Relaxed crystal structures

Cs2RbInCl6 (Fm-3m), relaxed in r2SCAN+rVV10:
{"group": "Fm-3m", "cell": {"a": 11.074}, "sites": [["Cs", "8c", 0.25, 0.25, 0.25], ["Rb", "4a", 0, 0, 0], ["In", "4b", 0.5, 0.5, 0.5], ["Cl", "24e", 0.2734, 0, 0]]}

Cs2TlAgCl6 (Fm-3m), relaxed in r2SCAN+rVV10:
{"group": "Fm-3m", "cell": {"a": 10.513}, "sites": [["Cs", "8c", 0.25, 0.25, 0.25], ["Ag", "4a", 0, 0, 0], ["Tl", "4b", 0.5, 0.5, 0.5], ["Cl", "24e", 0.2514, 0, 0]]}

Cs2LaAuCl6 (Fm-3m), relaxed in r2SCAN+rVV10:
{"group": "Fm-3m", "cell": {"a": 10.901}, "sites": [["Cs", "8c", 0.25, 0.25, 0.25], ["Au", "4a", 0, 0, 0], ["La", "4b", 0.5, 0.5, 0.5], ["Cl", "24e", 0.2475, 0, 0]]}

Cs2PbHgCl6 (Fm-3m), relaxed in r2SCAN+rVV10:
{"group": "Fm-3m", "cell": {"a": 10.889}, "sites": [["Cs", "8c", 0.25, 0.25, 0.25], ["Hg", "4a", 0, 0, 0], ["Pb", "4b", 0.5, 0.5, 0.5], ["Cl", "24e", 0.2426, 0, 0]]}

Cs2CuAcCl6 (Fm-3m), relaxed in r2SCAN+rVV10:
{"group": "Fm-3m", "cell": {"a": 10.712}, "sites": [["Cs", "8c", 0.25, 0.25, 0.25], ["Cu", "4a", 0, 0, 0], ["Ac", "4b", 0.5, 0.5, 0.5], ["Cl", "24e", 0.2347, 0, 0]]}

Cs2BaHgCl6 (Fm-3m), relaxed in r2SCAN+rVV10:
{"group": "Fm-3m", "cell": {"a": 11.179}, "sites": [["Cs", "8c", 0.25, 0.25, 0.25], ["Hg", "4a", 0, 0, 0], ["Ba", "4b", 0.5, 0.5, 0.5], ["Cl", "24e", 0.2362, 0, 0]]}

Cs2TlBiCl6 (Fm-3m), relaxed in r2SCAN+rVV10:
{"group": "Fm-3m", "cell": {"a": 11.317}, "sites": [["Cs", "8c", 0.25, 0.25, 0.25], ["Tl", "4a", 0, 0, 0], ["Bi", "4b", 0.5, 0.5, 0.5], ["Cl", "24e", 0.2623, 0, 0]]}
